Relaxed surfaces of KGdHfO4 (P-421m)

Miller indices refer to the conventional cell with roughly a = 5.7 Å, c = 13.1 Å. A slab's termination, or an adsorbate's site, needn't be the most stable one. Unless it was free, the lattice is the bulk crystal's, which may come from another functional.

A (001) slab (4 Gd, 4 Hf, 4 K and 16 O atoms), relaxed in r2SCAN:
28
Lattice="5.6733 0 0 0 5.6733 0 0 0 26.4829" pbc="T T F"
K 4.206 1.369 7.785
K 1.467 4.304 7.785
O 1.257 1.58 8.157
O 4.416 4.094 8.157
Hf 1.374 1.462 10.043
Hf 4.299 4.211 10.042
O 2.837 0 10.146
O 0 0 10.568
O 2.837 2.837 10.568
O 0 2.837 10.81
Gd 4.091 1.254 11.952
Gd 1.583 4.42 11.952
O 1.8 1.037 12.478
O 3.874 4.637 12.478
O 4.636 1.8 14.005
O 1.037 3.873 14.005
Gd 1.254 1.583 14.531
Gd 4.419 4.09 14.531
O 2.837 0 15.673
O 0 0 15.915
O 2.837 2.837 15.915
O 0 2.837 16.337
Hf 4.211 1.374 16.44
Hf 1.462 4.299 16.441
O 4.094 1.257 18.326
O 1.58 4.416 18.326
K 1.369 1.467 18.698
K 4.304 4.206 18.698

A (111) slab (12 Gd, 12 Hf, 12 K and 48 O atoms), relaxed in r2SCAN with the first 31 atoms held:
84
Lattice="8.0233 0 0 4.0116 13.8148 0 0 0 26.8306" pbc="T T F"
O 6.017 1.212 11.373
O 4.012 8.929 11.619
O 8.023 8.929 11.619
Gd 6.017 10.319 11.797
K 4.135 3.479 12.061
K 7.9 3.479 12.061
O 10.029 12.374 12.103
Gd 10.029 10.184 12.243
O 4.247 6.037 12.837
O 7.788 6.037 12.837
O 6.017 12.062 13.131
O 4.012 0.226 13.17
O 8.023 0.226 13.17
Hf 2.006 0.746 13.26
Hf 6.017 0.709 13.384
Hf 4.077 7.845 13.386
Hf 7.958 7.845 13.386
O 10.029 7.943 13.416
O 2.006 2.603 13.646
O 6.017 8.583 13.61
O 6.017 2.467 14.096
O 3.474 10.17 14.091
O 8.561 10.17 14.091
K 2.006 5.13 14.53
Gd 4.245 12.136 14.688
Gd 7.79 12.136 14.688
K 6.017 5.058 14.765
O 10.029 13.222 15.018
O 2.006 0.047 15.212
O 4.012 7.764 15.458
O 8.023 7.764 15.458
O 3.955 10.27 7.877
O 8.079 10.27 7.877
K 3.956 4.755 8.097
K 8.082 4.755 8.097
O 6.018 13.463 8.153
Gd 10.029 11.263 8.251
Gd 6.017 11.327 8.464
O 2.007 3.22 8.573
Hf 2.006 1.378 9.142
O 3.804 7.115 9.16
O 8.23 7.115 9.16
O 10.03 13.179 9.294
O 4.059 1.312 9.423
O 7.977 1.313 9.424
Hf 6.018 1.753 9.485
O 6.018 3.675 9.507
Hf 3.984 8.961 9.497
Hf 8.05 8.961 9.497
O 6.017 9.109 9.611
O 10.029 9.699 9.836
O 4.572 11.346 10.328
O 7.463 11.346 10.327
K 6.017 6.318 10.593
K 2.005 6.391 10.905
Gd 8.229 13.286 10.871
Gd 11.83 13.286 10.87
O 2.006 0.65 11.151
Gd 10.029 9.259 15.675
K 3.91 2.313 15.923
K 8.125 2.313 15.923
O 6.017 11.253 15.939
Gd 6.017 9.128 16.089
O 10.028 11.053 16.797
O 3.914 5.071 16.923
O 8.12 5.071 16.924
O 4.028 13.003 16.959
O 8.006 13.003 16.959
Hf 10.029 13.471 17.139
O 6.017 1.533 17.348
Hf 3.981 6.981 17.274
Hf 8.053 6.981 17.274
Hf 6.017 13.538 17.265
O 6.017 6.982 17.617
O 4.255 9.191 17.603
O 7.778 9.191 17.604
O 10.029 7.258 17.718
O 2.005 1.535 17.777
K 6.017 3.998 18.149
Gd 3.893 11.201 18.33
Gd 8.14 11.201 18.33
K 2.005 4.003 18.373
O 6.017 12.052 18.728
O 10.029 12.377 18.955

A (211) slab (20 Gd, 20 Hf, 20 K and 80 O atoms), relaxed in r2SCAN with the first 50 atoms held:
140
Lattice="12.6859 0 0 -5.0744 13.4608 0 0 0 28.036" pbc="T T F"
Gd 5.93 0.302 11.81
Hf 9.453 4.927 12.118
Hf 6.957 11.889 12.158
Gd 3.245 3.018 12.281
K 0.751 9.659 12.563
O -3.806 12.511 12.621
O 6.903 10.064 12.672
O 2.537 12.097 12.701
O 10.024 2.577 12.763
O -1.269 4.95 12.781
Gd 9.293 0.513 12.911
O 5.074 4.536 12.86
O 0.857 7.039 13.101
K 6.938 7.418 13.072
Hf -1.882 12.105 13.283
O 3.002 1.138 13.386
Hf 0.696 5.174 13.405
O -1.829 10.219 13.48
O 7.147 1.185 13.631
O 0.125 2.752 13.676
K 4.323 9.883 13.732
O 6.343 12.993 13.821
O 0 12.751 13.867
Gd 6.904 3.34 13.961
O 8.88 4.775 14.106
K -1.864 7.613 14.089
O 2.537 4.532 14.153
O 4.217 7.251 14.201
Gd 0.855 0.78 14.302
Hf 4.379 5.406 14.61
Hf 1.882 12.367 14.649
Gd 10.857 3.496 14.772
K 8.362 10.137 15.054
O 3.806 12.99 15.113
O 1.829 10.542 15.164
O -2.537 12.576 15.193
O 4.95 3.056 15.255
O 6.343 5.428 15.273
Gd 4.219 0.992 15.403
O 0 5.014 15.352
O 8.469 7.518 15.593
K 1.864 7.896 15.564
Hf 5.729 12.583 15.774
O 10.613 1.616 15.877
Hf 8.307 5.652 15.896
O 5.783 10.697 15.972
O 2.073 1.663 16.122
O 7.736 3.231 16.167
K -0.751 10.361 16.224
O 6.343 0.011 16.312
O 10.08 5.143 7.676
O 6.891 12.443 7.75
O 0.234 11.428 7.794
O 2.997 3.786 7.972
K 4.358 6.002 8.008
Gd 1.844 12.797 8.046
O 7.932 9.345 8.443
Hf 8.239 11.2 8.414
O 9.779 1.883 8.539
Hf 10.766 3.667 8.533
O 6.301 1.277 8.575
K 1.496 8.861 8.703
K 8.328 6.711 8.791
O -2.609 11.978 8.888
O 3.762 12.081 8.872
Gd 4.476 2.572 9.049
O 6.257 4.049 9.129
O -0.055 3.667 9.233
O 1.764 6.296 9.233
Gd 5.628 13.348 9.247
Hf 1.877 4.403 9.48
Hf -0.719 11.358 9.533
Gd 7.869 2.515 9.806
K 5.811 9.254 10.11
O -0.729 9.558 10.082
O 1.209 12.077 10.156
O 2.524 2.03 10.292
O 7.691 11.615 10.253
O 10.076 3.981 10.366
O 3.789 4.492 10.44
K -0.699 6.808 10.403
Gd 1.751 0.036 10.542
O 5.849 6.721 10.605
Hf 3.163 11.606 10.796
O 8.11 0.661 10.932
O 12.22 0.75 10.915
Hf 5.755 4.848 10.916
O 3.166 9.707 10.864
O 5.295 2.301 11.231
K -3.276 9.349 11.214
O -1.278 12.529 11.272
O 5.075 12.216 11.359
Gd -0.676 2.888 11.496
K 3.143 7.103 11.533
O 1.273 4.268 11.626
O 7.581 4.12 11.679
O 9.338 6.771 11.687
Gd 1.794 3.762 16.262
O 7.631 13.18 16.307
O 10.168 5.061 16.641
O 3.714 5.15 16.626
K 5.713 8.187 16.748
Gd 8.446 1.223 16.82
O -0.77 7.724 16.878
Gd 5.814 3.874 17.197
Hf -0.692 5.857 17.173
Hf -3.199 12.81 17.188
O -1.275 13.344 17.472
O -0.02 3.379 17.658
O 5.109 13.066 17.702
O 7.657 5.476 17.857
K 3.312 10.715 17.919
O -3.264 11.016 17.866
Gd 11.873 1.271 17.965
O 5.193 2.041 17.988
O 1.226 5.713 18.001
K 9.436 8.428 17.977
O 3.256 7.744 18.267
Hf 3.298 5.856 18.434
Hf 0.666 13.15 18.397
O 9.573 2.242 18.545
O 0.59 11.223 18.526
O 1.372 0.621 18.697
O 7.665 0.2 18.798
Gd 9.471 4.327 18.863
K 0.898 8.671 18.92
Gd 3.374 1.609 19.105
O 5.157 5.429 19.087
O -1.245 5.454 19.13
O 7.165 8.113 19.219
O 2.639 3.934 19.32
K 6.828 10.776 19.298
Gd 0.507 4.139 19.531
Hf 6.93 6.272 19.546
Hf 4.484 13.421 19.612
O 4.632 0.186 20.034
O 11.311 0.803 20.013
K -1.655 11.423 20.034
O 4.539 11.643 20.144
O 8.312 5.295 20.468

A (100) slab (8 Gd, 8 Hf, 8 K and 32 O atoms), relaxed in r2SCAN with the first 24 atoms held:
56
Lattice="5.6733 0 0 0 13.2195 0 0 0 26.9066" pbc="T T F"
O 4.635 12.454 11.655
O 1.252 5.084 11.869
K 1.331 7.758 11.948
Gd 1.253 11.93 11.87
Hf 1.372 3.195 11.989
K 4.168 5.461 12.122
Hf 4.209 10.024 12.081
Gd 4.09 1.289 12.2
O 4.089 8.135 12.201
O 1.798 0.766 12.415
O 0 2.671 13.453
O 2.837 3.092 13.453
O 0 10.548 13.453
O 2.837 10.796 13.453
O 3.875 0.766 14.492
Gd 1.583 1.289 14.707
O 1.584 8.135 14.706
K 1.505 5.461 14.785
Hf 1.464 10.024 14.826
Hf 4.301 3.195 14.918
O 4.421 5.084 15.038
K 4.342 7.758 14.959
Gd 4.42 11.93 15.037
O 1.038 12.454 15.252
O 2.488 2.932 8.085
O 3.313 10.531 8.116
K 1.484 5.483 8.992
K 4.382 7.818 9.063
O 1.543 8.205 9.06
Hf 1.699 10.098 9.124
O 3.841 0.825 9.224
Gd 1.684 1.259 9.181
Hf 4.112 3.143 9.218
O 1.024 12.279 9.244
O 4.403 5.01 9.271
Gd 4.431 11.939 9.4
O 0.121 2.468 10.447
O 5.628 10.191 10.552
O 2.747 10.573 10.749
O 2.952 2.786 10.775
O 5.512 10.049 16.085
O 0.034 2.337 16.194
O 2.831 2.654 16.3
O 2.726 10.565 16.475
O 4.615 12.412 17.301
Gd 1.196 12.05 17.563
Gd 4.031 1.29 17.691
Hf 4.42 9.968 17.701
Hf 1.126 2.941 17.785
O 1.459 4.817 17.816
K 1.399 7.68 17.907
O 4.134 8.108 17.861
K 4.186 5.348 18.013
O 1.889 0.949 18.206
O 5.135 2.737 18.813
O 0.321 10.467 18.774

A (110) slab (12 Gd, 12 Hf, 12 K and 48 O atoms), relaxed in r2SCAN with the first 28 atoms held:
84
Lattice="8.0233 0 0 0 13.2195 0 0 0 26.1263" pbc="T T F"
O 6.017 0.766 11.792
O 2.006 5.084 12.094
Gd 2.006 11.93 12.096
K 2.006 7.758 12.206
O 0 2.671 12.329
O 4.012 2.671 12.329
Hf 2.006 3.195 12.264
O 0 10.548 12.329
O 4.012 10.548 12.329
Hf 6.017 3.195 12.394
K 6.017 7.758 12.452
O 6.017 5.084 12.564
Gd 6.017 11.93 12.562
O 2.006 0.766 12.866
Gd 0.233 1.289 14.335
Gd 3.778 1.289 14.335
O 6.017 2.424 14.335
O 2.006 3.092 14.335
K 0.123 5.461 14.335
K 3.889 5.461 14.335
O 0.235 8.135 14.335
O 3.777 8.135 14.335
Hf 0.065 10.024 14.335
Hf 3.947 10.024 14.335
O 6.017 10.127 14.335
O 2.006 10.796 14.335
O 4.549 12.454 14.335
O 7.486 12.454 14.335
O 2.012 0.821 8.046
O 4.08 2.74 8.344
O 7.958 2.735 8.343
O 6.02 5.18 8.257
K 6.018 7.706 8.274
O 4.08 10.738 8.304
O 7.955 10.739 8.304
Hf 2.006 2.966 8.39
Hf 6.019 3.319 8.364
Gd 6.017 11.841 8.377
O 2.006 4.887 8.467
K 2.007 7.522 8.53
Gd 2.007 12.044 8.622
O 6.017 0.683 8.895
K 4.057 5.385 10.236
K 7.98 5.387 10.237
O 4.201 8.149 10.176
O 7.835 8.15 10.175
Gd 4.238 1.294 10.27
Gd 7.796 1.294 10.271
O 2.006 2.467 10.327
O 6.019 3.112 10.327
O 2.006 10.124 10.307
Hf 4.038 10.051 10.272
Hf 7.997 10.052 10.272
O 6.018 10.796 10.351
O 0.535 12.455 10.385
O 3.477 12.454 10.385
O 2.006 0.818 15.825
Gd 6.018 11.964 16.217
O 0.009 2.747 16.296
O 4.002 2.748 16.296
Hf 6.017 3.192 16.318
O 6.017 5.107 16.301
K 6.017 7.905 16.267
O 0.016 10.37 16.346
O 3.995 10.371 16.346
Hf 2.005 3.24 16.418
K 2.005 7.856 16.494
Gd 2.005 11.952 16.559
O 6.016 0.859 16.719
O 2.005 5.126 16.711
O 0.178 12.488 17.859
O 3.83 12.488 17.862
Gd 4.136 1.341 18.097
Gd 7.896 1.34 18.097
O 2.005 2.31 18.272
K 4.141 5.656 18.269
K 7.893 5.655 18.27
O 4.123 8.222 18.278
O 7.91 8.221 18.278
Hf 4.041 10.099 18.299
Hf 7.993 10.098 18.299
O 6.017 2.781 18.398
O 2.005 10.407 18.508
O 6.017 10.648 18.454

A (211) slab (20 Gd, 20 Hf, 20 K and 80 O atoms), relaxed in r2SCAN with the first 60 atoms held:
140
Lattice="12.6859 0 0 -5.0744 13.4608 0 0 0 29.4603" pbc="T T F"
Hf 1.841 4.449 12.022
Hf -0.655 11.411 12.061
Gd 8.32 2.54 12.184
K 5.825 9.181 12.466
O 1.269 12.033 12.524
O -0.709 9.586 12.575
O 7.612 11.619 12.604
O 2.413 2.099 12.666
O 3.806 4.472 12.684
Gd 1.682 0.035 12.815
O 10.149 4.058 12.763
O 5.932 6.561 13.004
K -0.673 6.94 12.975
Hf 3.192 11.626 13.186
O 8.076 0.659 13.289
Hf 5.77 4.696 13.308
O 3.246 9.741 13.383
O 12.222 0.706 13.534
O 5.199 2.274 13.579
K -3.288 9.405 13.635
O -1.269 12.515 13.724
O 5.074 12.272 13.77
Gd -0.708 2.862 13.864
O 1.269 4.297 14.009
K 3.21 7.135 13.992
O 7.612 4.054 14.056
O 9.292 6.772 14.104
Gd 5.93 0.302 14.205
Hf 9.453 4.927 14.513
Hf 6.957 11.889 14.552
Gd 3.245 3.018 14.675
K 0.751 9.659 14.957
O -3.806 12.511 15.016
O 6.903 10.064 15.067
O 2.537 12.097 15.096
O 10.024 2.577 15.158
O -1.269 4.95 15.176
Gd 9.293 0.513 15.306
O 5.074 4.536 15.255
O 0.857 7.039 15.496
K 6.938 7.418 15.467
Hf -1.882 12.105 15.677
O 3.002 1.138 15.78
Hf 0.696 5.174 15.799
O -1.829 10.219 15.875
O 7.147 1.185 16.025
O 0.125 2.752 16.07
K 4.323 9.883 16.127
O 6.343 12.993 16.215
O 0 12.751 16.262
Gd 6.904 3.34 16.356
O 2.537 4.532 16.548
O 8.88 4.775 16.501
K -1.864 7.613 16.483
O 4.217 7.251 16.596
Gd 0.855 0.78 16.697
Hf 4.379 5.406 17.005
Hf 1.882 12.367 17.044
Gd 10.857 3.496 17.167
K 8.362 10.137 17.449
O 7.799 3.07 7.939
K 6.546 8.305 8.607
O 3.548 12.956 8.652
Gd 9.16 1.749 8.918
O 11.435 3.093 9.146
O 6.514 5.823 9.188
O 4.237 9.529 9.344
Hf 7.085 4.031 9.49
Hf 4.498 11.405 9.469
Gd 0.604 2.259 9.94
O 6.386 11.807 9.886
K -1.637 8.766 10.061
O 0.272 11.15 10.243
O 7.351 1.718 10.265
O 2.468 3.434 10.294
O 8.844 4.113 10.339
K 4.229 6.258 10.405
Gd 1.529 12.956 10.376
O 8.244 9.421 10.52
O -1.701 6.145 10.624
Hf 10.829 4.276 10.741
Hf 8.233 11.313 10.748
O 0.477 0.229 10.814
K 1.838 9 11.016
O 10.123 1.699 11.113
O 4.742 0.295 11.201
O 3.843 11.956 11.242
O 6.201 3.851 11.427
K 8.32 6.695 11.387
O -2.611 11.714 11.354
Gd 4.332 2.36 11.453
O -0.044 3.556 11.626
O 1.767 6.309 11.683
Gd 5.918 13.347 11.784
O 1.756 10.552 17.544
O 3.807 12.962 17.506
O -2.56 12.601 17.56
O 4.881 3.033 17.695
O 0.021 5.278 17.748
O 6.314 5.352 17.745
Gd 4.179 0.923 17.79
K 1.971 7.892 18.002
O 10.623 1.64 18.167
Hf 5.729 12.512 18.188
Hf 8.321 5.453 18.307
O 8.343 7.362 18.254
O 5.701 10.634 18.347
O 6.316 0.1 18.645
O 7.68 13.152 18.606
O 2.133 1.679 18.723
O 7.707 3.324 18.771
Gd 1.833 3.891 18.77
O 3.483 5.633 18.791
K -0.634 10.388 18.884
O 10.15 5.042 19.074
K 5.637 8.024 19.087
Gd 8.521 1.165 19.158
Hf -3.213 12.589 19.547
Hf -0.611 5.661 19.59
O -0.212 3.434 19.728
O -0.883 7.567 19.668
Gd 5.552 3.699 19.84
O -3.218 10.742 19.833
O -1.3 13.262 19.944
O 5.255 13.294 19.997
Gd 12.042 1.306 20.068
O 1.244 5.702 20.446
K 9.442 8.323 20.439
O 3.191 3.713 20.577
K 3.599 11.037 20.604
Hf 0.832 13.263 20.61
Hf 3.346 6.021 20.701
O 3.297 7.929 20.687
O 5.282 5.549 20.932
O 7.722 0.395 20.974
O 5.177 1.775 21.031
O 0.89 11.391 21.003
O 1.154 0.352 21.082
Gd 2.993 1.658 21.079
K 0.911 8.732 21.356

A (210) slab (20 Gd, 20 Hf, 20 K and 80 O atoms), relaxed in r2SCAN with the first 52 atoms held:
140
Lattice="12.6859 0 0 0 13.2195 0 0 0 28.2459" pbc="T T F"
Gd 0.708 1.289 11.999
O 0.709 8.135 11.997
O 6.754 5.084 12.146
K 0.673 5.461 12.103
Gd 6.756 11.93 12.146
Hf 6.916 3.195 12.2
K 6.861 7.758 12.181
Hf 0.655 10.024 12.159
O 7.487 0.766 12.39
O 0.464 12.454 12.73
O 2.537 2.671 12.854
O 8.88 3.092 12.854
O 2.537 10.548 12.854
O 8.88 10.796 12.854
O 4.61 12.454 12.979
O 10.273 0.766 13.319
Hf 10.845 3.195 13.509
K 10.9 7.758 13.528
O 11.006 5.084 13.563
K 4.401 5.461 13.605
Hf 4.42 10.024 13.55
Gd 11.004 11.93 13.562
Gd 4.366 1.289 13.71
O 4.366 8.135 13.712
O 0 2.424 14.123
O 6.343 2.671 14.123
O 0 10.127 14.123
O 6.343 10.548 14.123
Gd 8.32 1.289 14.536
O 8.32 8.135 14.534
K 8.285 5.461 14.641
Hf 1.841 3.195 14.737
O 1.68 5.084 14.683
K 1.786 7.758 14.718
Hf 8.266 10.024 14.696
Gd 1.682 11.93 14.684
O 2.413 0.766 14.927
O 8.076 12.454 15.267
O 10.149 2.671 15.392
O 3.806 3.092 15.392
O 10.149 10.548 15.392
O 3.806 10.796 15.392
O 12.222 12.454 15.516
O 5.199 0.766 15.856
Hf 5.77 3.195 16.046
O 5.932 5.084 16.1
K 12.013 5.461 16.142
K 5.825 7.758 16.065
Hf 12.031 10.024 16.087
Gd 5.93 11.93 16.1
Gd 11.978 1.289 16.247
O 11.977 8.135 16.249
O 0.374 2.727 7.917
O 7.689 4.464 7.931
O 6.79 10.512 7.9
O 0.902 12.145 8.014
O 7.382 0.963 8.132
K 8.141 8.086 8.147
O 1.241 8.717 8.13
K 1.642 5.179 8.259
Hf 8.279 2.771 8.433
Hf 1.879 10.435 8.459
Gd 8.172 11.949 8.63
Gd 1.597 1.149 8.69
O 10.026 10.491 8.949
O 3.739 2.357 9.022
O 10.084 2.573 9.149
O 3.762 10.56 9.054
Hf 12.013 3.2 9.547
K 5.778 5.458 9.468
K 11.946 7.78 9.529
O 5.832 8.109 9.527
Hf 5.714 10.004 9.502
Gd 5.608 1.296 9.607
O 11.963 5.109 9.623
Gd 11.812 11.931 9.617
O 12.415 0.761 9.97
O 5.605 12.456 10.156
O 7.498 2.671 10.266
O 1.241 10.769 10.316
O 1.238 2.984 10.407
O 7.561 10.592 10.422
O 9.626 12.605 10.361
O 2.598 0.632 10.797
O 3.368 5.034 10.763
Hf 3.188 3.138 10.868
K 3.328 7.756 10.868
Hf 9.484 10.07 10.919
K 9.589 5.435 10.996
O 9.475 8.171 10.952
Gd 3.441 11.87 11.081
Gd 9.514 1.349 11.225
O 11.418 10.585 11.532
O 5.058 2.411 11.59
O 11.421 2.729 11.593
O 5.059 10.142 11.579
O 7.484 10.016 16.604
O 1.255 10.5 16.638
O 7.594 2.411 16.701
O 1.274 2.731 16.687
Gd 3.324 1.318 17.163
K 3.226 5.405 17.228
O 3.166 8.1 17.184
O 10.084 0.71 17.291
Hf 3.136 9.994 17.252
Hf 9.447 3.137 17.377
K 9.489 7.809 17.412
Gd 9.23 11.9 17.377
O 9.313 5.045 17.454
O 2.911 12.455 17.707
O 5.053 2.903 17.908
O 11.44 10.766 17.918
O 5.038 10.54 17.975
O 11.396 3.009 18.106
O 7.013 12.296 18.198
O 0.116 0.812 18.478
Hf 0.728 3.16 18.525
Hf 6.994 9.894 18.484
O 0.681 5.056 18.629
Gd 0.747 11.848 18.613
K 0.734 7.847 18.693
Gd 6.848 1.394 18.813
K 6.871 5.394 18.795
O 6.554 8.08 18.773
O 8.87 10.024 18.982
O 4.615 0.77 19.227
O 8.918 2.353 19.185
O 2.549 10.366 19.201
O 2.461 2.554 19.31
Gd 10.688 0.978 19.43
Gd 4.158 11.986 19.412
K 10.929 5.753 19.632
O 9.813 12.33 19.602
O 4.352 5.051 19.736
K 4.18 7.585 19.747
Hf 4.393 3.163 19.782
O 11.15 8.446 19.838
Hf 10.797 10.333 19.785
O 12.392 11.337 20.408
O 6.143 2.639 20.462
